Relaxed structures from a DFT study of a free-standing (100) film of 2 cation layers cut from brookite (Pbca) TiO2; indexed on a 9.2 × 5.4 × 5.1 Å cell, bare

They can include metastable forms, forms that only their symmetry keeps from distorting, and reference structures, such as a clean host or a free molecule. Many lattices were held, and may come from another functional. Learned potentials proposed many of the starting structures, and made any amorphous part.

A film (8 O and 4 Ti atoms), relaxed in r2SCAN+rVV10:
12
Lattice="5.1229 0 0 0 5.4414 0 0 0 17.9" pbc="T T F"
O 0.106 0.894 6.996
O 2.667 1.823 6.997
Ti 1.597 0.77 8.005
Ti 4.158 1.945 8.006
O 4.41 3.713 8.579
O 1.848 4.444 8.58
O 3.266 0.991 9.32
O 0.704 1.722 9.32
Ti 0.956 3.49 9.894
Ti 3.517 4.665 9.894
O 2.446 3.613 10.903
O 5.007 4.539 10.904

A film (8 O and 4 Ti atoms), relaxed in r2SCAN+rVV10:
12
Lattice="5.1229 0 0 0 5.4414 0 0 0 18" pbc="T T F"
O 2.464 1.666 7.003
O 3.156 4.387 7.003
Ti 3.304 0.423 8.027
Ti 2.316 3.144 8.027
O 5.058 0.59 8.601
O 0.562 3.31 8.601
O 3.123 2.143 9.399
O 2.497 4.864 9.4
Ti 4.878 2.31 9.973
Ti 0.742 5.031 9.973
O 0.595 1.067 10.997
O 5.025 3.788 10.997
